Relaxed structures: Fm-3m BaTe(100) on Fm-3m YN(100)

1 cell of BaTe(100) on 2 of YN(100), with [01-1] along [001]; the film is strained by −1.6% and −1.6% in the plane and +0.6% along its normal. The learned potential PET-MAD placed the film on the substrate, for up to three pairs of terminations. DFT then relaxed up to 6 Å on each side of the interface, with the rest of the substrate held and the rest of the film rigid, and the same atoms of each slab alone.

The interface (6 Ba, 20 N, 6 Te and 20 Y atoms), relaxed in r2SCAN+rVV10:
52
Lattice="3.4554 3.4554 0 -3.4554 3.4554 0 0 0 56" pbc="T T F"
N -0.005 3.452 6.642
N 3.451 3.452 6.642
Y -1.728 5.181 6.605
Y 1.728 5.181 6.605
N 1.723 1.727 8.97
Y -3.452 3.456 8.987
Y 0.003 3.456 8.987
N 1.723 5.182 8.97
N 0 0 11.44
Y -1.728 1.728 11.44
Y 1.728 1.728 11.44
N 0 3.455 11.44
Y 0 0 13.883
N -1.728 1.728 13.883
N 1.728 1.728 13.883
Y 0 3.455 13.883
N 0 0 16.327
Y -1.728 1.728 16.327
Y 1.728 1.728 16.327
N 0 3.455 16.327
Y 0 0 18.77
N -1.728 1.728 18.77
N 1.728 1.728 18.77
Y 0 3.455 18.77
N 0 0 21.213
Y -1.728 1.728 21.213
Y 1.728 1.728 21.213
N 0 3.455 21.213
Y 0 0 23.657
N -1.728 1.728 23.657
N 1.728 1.728 23.657
Y 0 3.455 23.657
N -0.005 0.005 26.115
Y -1.722 1.722 26.099
N 0.013 3.443 26.124
Y -1.721 5.176 26.105
N -1.764 1.769 28.354
Y -3.448 3.448 28.522
Y 0.015 3.441 28.485
N -1.7 5.154 28.574
Te 2.169 4.688 31.782
Ba -1.348 4.757 31.862
Te -1.263 4.668 35.343
Ba 2.191 4.668 35.353
Ba -1.255 4.659 38.869
Te 2.2 4.659 38.869
Te -1.255 4.659 42.4
Ba 2.2 4.659 42.4
Ba -1.252 4.662 45.932
Te 2.204 4.664 45.91
Ba 2.203 4.662 49.345
Te -1.251 4.664 49.427

The strained slab of Fm-3m BaTe(100) alone (6 Ba and 6 Te atoms), relaxed in r2SCAN+rVV10:
12
Lattice="3.4554 3.4554 0 -3.4554 3.4554 0 0 0 30.72" pbc="T T F"
Ba -1.238 4.64 6.65
Te 2.219 4.643 6.567
Te -1.239 4.641 10.084
Ba 2.215 4.639 10.061
Ba -1.24 4.637 13.594
Te 2.215 4.637 13.594
Te -1.24 4.637 17.125
Ba 2.215 4.637 17.125
Te 2.219 4.642 20.636
Ba -1.238 4.64 20.658
Ba 2.217 4.64 24.07
Te -1.236 4.643 24.153
